Relaxed surfaces of Yb2NdAg2 (P4/mbm)

Miller indices refer to the conventional cell with roughly a = 7.9 Å, c = 4.4 Å. A slab's termination, or an adsorbate's site, needn't be the most stable one. Unless it was free, the lattice is the bulk crystal's, which may come from another functional.

A (001) slab (12 Ag, 6 Nd and 12 Yb atoms), relaxed in r2SCAN with the first 10 atoms held:
30
Lattice="8.0525 0 0 0 8.0525 0 0 0 26.0514" pbc="T T F"
Yb 2.683 1.343 11.973
Yb 6.709 2.683 11.973
Yb 1.343 5.37 11.973
Yb 5.37 6.709 11.973
Nd 0 0 14.079
Ag 5.038 1.012 14.079
Ag 1.012 3.015 14.079
Nd 4.026 4.026 14.079
Ag 7.041 5.038 14.079
Ag 3.015 7.041 14.079
Yb 2.64 1.386 7.845
Yb 6.666 2.64 7.845
Yb 1.386 5.412 7.845
Yb 5.412 6.666 7.845
Ag 5.035 1.009 9.801
Ag 1.009 3.017 9.801
Ag 7.043 5.035 9.801
Ag 3.017 7.043 9.801
Nd 0 0 9.915
Nd 4.026 4.026 9.915
Yb 2.667 1.36 16.173
Yb 6.693 2.667 16.173
Yb 1.36 5.386 16.173
Yb 5.386 6.693 16.173
Ag 5.027 1.001 18.151
Ag 1.001 3.025 18.151
Ag 7.051 5.027 18.151
Ag 3.025 7.051 18.151
Nd 0 0 18.338
Nd 4.026 4.026 18.338

A (201) slab (16 Ag, 8 Nd and 16 Yb atoms), relaxed in r2SCAN with the first 20 atoms held:
40
Lattice="8.0525 0 0 0 11.6544 0 0 0 25.7145" pbc="T T F"
Ag 7.041 5.53 10.671
Ag 5.038 11.358 10.671
Yb 6.709 2.381 10.918
Yb 5.37 8.208 10.918
Nd 4.026 4.831 11.402
Nd 0 10.659 11.402
Yb 2.683 1.455 11.886
Yb 1.343 7.282 11.886
Ag 1.012 4.132 12.133
Ag 3.015 9.96 12.133
Ag 5.038 2.748 13.581
Ag 7.041 8.576 13.581
Yb 6.709 5.426 13.828
Yb 5.37 11.253 13.828
Nd 0 2.05 14.313
Nd 4.026 7.877 14.313
Yb 2.683 4.5 14.797
Yb 1.343 10.327 14.797
Ag 3.015 1.351 15.044
Ag 1.012 7.178 15.044
Ag 6.981 2.494 7.905
Ag 5.098 8.321 7.905
Yb 5.405 5.202 8.137
Yb 6.674 11.029 8.137
Nd 4.008 1.866 8.622
Nd 0.018 7.693 8.622
Yb 1.296 4.275 9.075
Yb 2.731 10.102 9.075
Ag 1.018 1.107 9.225
Ag 3.008 6.934 9.225
Ag 5.044 5.774 16.489
Ag 7.034 11.601 16.489
Yb 5.322 2.606 16.639
Yb 6.757 8.433 16.639
Nd 8.034 5.015 17.092
Nd 4.044 10.842 17.092
Yb 1.378 1.679 17.577
Yb 2.648 7.506 17.577
Ag 2.955 4.387 17.809
Ag 1.072 10.214 17.809

A (211) slab (32 Ag, 16 Nd and 32 Yb atoms), relaxed in r2SCAN with the first 38 atoms held:
80
Lattice="11.6544 0 0 6.0906 17.1247 0 0 0 26.4692" pbc="T T F"
Yb 1.192 0.385 11.409
Yb 4.237 8.948 11.409
Ag 9.696 0.781 11.529
Ag 8.312 5.06 11.522
Ag 12.741 9.344 11.529
Ag 11.358 13.622 11.522
Yb 5.162 4.832 11.867
Nd 13.44 6.26 11.866
Yb 10.064 7.688 11.865
Yb 8.208 13.394 11.867
Nd 16.486 14.822 11.866
Yb 13.109 16.25 11.865
Ag 2.485 3.176 12.203
Ag 6.914 7.46 12.21
Ag 5.53 11.739 12.203
Ag 9.96 16.022 12.21
Yb 10.99 3.572 12.323
Yb 14.035 12.135 12.323
Nd 7.613 2.474 13.235
Nd 10.659 11.036 13.235
Yb 4.237 1.375 14.147
Yb 7.282 9.937 14.147
Ag 1.087 1.771 14.266
Ag 11.358 6.049 14.259
Ag 4.132 10.333 14.266
Ag 14.403 14.612 14.259
Yb 10.064 0.115 14.602
Yb 8.208 5.821 14.604
Nd 4.831 7.249 14.603
Yb 13.109 8.677 14.602
Yb 11.253 14.384 14.604
Nd 7.877 15.812 14.603
Ag 5.53 4.166 14.94
Ag 9.96 8.449 14.947
Ag 8.576 12.728 14.94
Ag 13.005 17.012 14.947
Yb 2.381 4.562 15.06
Yb 5.426 13.124 15.06
Nd 1.642 0.641 7.961
Yb 12.986 8.026 8.792
Yb 15.929 16.574 8.801
Ag 5.241 4.059 8.882
Ag 8.275 12.641 8.921
Ag 12.754 16.871 8.912
Ag 9.783 8.299 8.953
Nd 10.469 5.244 9.213
Yb 7.017 6.669 9.217
Yb 5.179 12.395 9.235
Yb 10.069 15.182 9.248
Yb 2.13 3.92 9.311
Nd 13.519 13.861 9.252
Ag 11.12 2.199 9.44
Ag 6.931 15.101 9.4
Ag 14.114 10.839 9.528
Yb 7.911 2.617 9.623
Ag 3.902 6.46 9.561
Yb 10.98 11.188 9.643
Nd 4.473 1.442 10.406
Nd 7.71 10.075 10.6
Nd 10.562 3.434 15.869
Nd 13.799 12.067 16.064
Yb 7.292 2.321 16.826
Yb 10.361 10.892 16.847
Ag 4.158 2.67 16.941
Ag 2.715 7.05 16.908
Ag 7.152 11.311 17.029
Ag 5.777 15.533 17.069
Yb 1.438 1.115 17.234
Yb 4.487 9.59 17.158
Yb 14.293 15.452 17.221
Nd 10.844 16.773 17.217
Yb 11.255 6.841 17.252
Nd 7.802 8.265 17.256
Ag 9.997 0.869 17.548
Ag 8.489 5.21 17.516
Ag 13.031 9.451 17.587
Ag 11.608 13.763 17.557
Yb 5.286 5.483 17.677
Yb 8.434 14.06 17.668
Nd 4.975 12.868 18.508

A (211) slab (16 Ag, 8 Nd and 16 Yb atoms), relaxed in r2SCAN with the first 18 atoms held:
40
Lattice="9.0878 0 0 -3.9054 10.9806 0 0 0 25.5571" pbc="T T F"
Yb 8.325 0.994 11.409
Ag 1.535 6.136 11.522
Ag 5.102 8.874 11.529
Yb 2.805 3.245 11.867
Yb -1.528 6.906 11.865
Nd -1.314 10.566 11.866
Ag 5.262 1.277 12.203
Ag -0.258 4.015 12.21
Yb 2.039 9.157 12.323
Nd 4.206 6.344 13.235
Yb 6.373 3.531 14.147
Ag 7.055 0.431 14.266
Ag -0.418 8.674 14.259
Nd 0.639 2.123 14.603
Yb 0.852 5.782 14.604
Yb 5.607 9.444 14.602
Ag 3.31 3.815 14.94
Ag -2.211 6.552 14.947
Nd 7.906 1.327 7.956
Yb -2.766 9.443 8.8
Ag 3.523 3.522 8.864
Ag -1.949 6.368 8.911
Yb 0.531 4.406 9.24
Nd 0.672 8.095 9.217
Yb 4.662 0.672 9.321
Ag 1.586 1.481 9.408
Ag 3.302 9.737 9.442
Yb 3.996 6.555 9.617
Nd 6.234 3.722 10.395
Yb 4.018 0.69 15.145
Nd 2.327 8.771 15.848
Yb 4.486 6.072 16.822
Ag 1.477 0.21 16.928
Ag 5.2 3.031 16.948
Yb 7.516 0.939 17.246
Nd -1.22 4.578 17.217
Yb -1.085 8.342 17.252
Ag 1.385 6.248 17.516
Ag 4.929 9.063 17.542
Yb 2.181 3.124 17.688

A (111) slab (16 Ag, 8 Nd and 16 Yb atoms), relaxed in r2SCAN with the first 16 atoms held:
40
Lattice="9.0878 0 0 1.9527 8.8755 0 0 0 28.5026" pbc="T T F"
Yb 3.992 6.862 11.71
Ag 1.535 4.887 11.997
Yb 0.852 1.901 12.84
Nd 4.206 3.381 12.84
Yb 7.56 4.862 12.84
Nd 9.726 7.819 12.84
Ag 6.877 1.876 13.682
Yb 6.373 8.776 13.97
Ag 5.102 5.919 14.533
Ag 3.31 8.149 14.533
Yb 2.039 5.292 15.096
Ag 8.67 3.317 15.384
Yb 7.988 0.331 16.226
Nd 2.253 1.812 16.226
Yb 5.607 3.292 16.226
Nd 7.774 6.249 16.226
Ag 6.982 0.182 7.924
Ag 5.246 2.342 7.924
Yb 5.961 8.445 8.432
Ag 3.519 6.481 8.804
Nd 0.554 0.522 9.492
Yb 2.846 3.429 9.509
Nd 6.149 4.867 9.492
Yb 9.481 6.48 9.509
Ag 8.84 3.454 10.313
Yb 6.339 1.443 10.624
Ag 3.256 0.818 11.149
Ag 7.018 7.442 11.149
Ag 4.939 0.317 17.062
Yb 4.442 7.224 17.348
Ag 3.227 4.376 17.944
Ag 10.488 6.649 17.944
Yb 9.219 3.758 18.314
Ag 6.768 1.788 18.757
Nd 0.338 0.355 19.546
Yb 3.721 1.783 19.523
Nd 5.94 4.692 19.546
Yb 8.061 7.688 19.523
Ag 4.957 7.638 20.256
Yb 2.507 5.668 20.588

A (221) slab (20 Ag, 10 Nd and 20 Yb atoms), relaxed in r2SCAN with the first 19 atoms held:
50
Lattice="11.6544 0 0 6.0906 9.9362 0 0 0 26.5351" pbc="T T F"
Yb 12.319 1.458 11.693
Ag 9.169 1.871 11.687
Ag 13.613 4.359 11.699
Yb 10.463 4.773 11.693
Yb 4.636 5.859 12.478
Nd 4.041 2.263 12.872
Ag 7.785 5.983 12.872
Nd 12.914 7.231 12.872
Ag 6.387 8.479 12.872
Yb 9.537 8.603 13.267
Ag 6.124 0.166 14.046
Ag 10.567 2.654 14.058
Yb 7.417 3.068 14.052
Yb 15.364 9.689 14.052
Yb 13.245 4.153 14.836
Nd 0.996 0.558 15.231
Ag 4.74 4.277 15.231
Nd 9.868 5.526 15.231
Ag 14.997 6.774 15.231
Yb 10.801 9.311 7.958
Nd 1.113 0.631 8.294
Ag 6.432 1.967 8.268
Nd 9.993 5.587 8.294
Ag 13.911 9.424 8.268
Yb 9.53 2.073 8.773
Yb 3.705 3.114 9.333
Ag 12.197 3.567 9.282
Yb 13.464 6.499 9.333
Ag 5.024 6.076 9.421
Yb 7.722 7.587 10.247
Ag 3.304 0.26 10.492
Nd 7.112 4.027 10.495
Ag 10.821 7.649 10.492
Nd 16.023 8.927 10.495
Yb 6.54 0.399 10.908
Yb 6.522 6.915 15.628
Ag 7.533 0.955 16.44
Yb 4.371 1.409 16.395
Yb 12.358 7.958 16.395
Ag 9.265 8.451 16.358
Yb 10.28 2.493 17.101
Ag 1.731 2.615 17.503
Nd 6.909 3.819 17.538
Ag 12.006 5.077 17.503
Nd 15.739 8.863 17.538
Yb 3.483 5.213 17.885
Yb 9.439 6.399 18.604
Ag 6.257 6.767 18.573
Yb 7.607 9.671 18.604
Ag 10.757 9.286 18.66
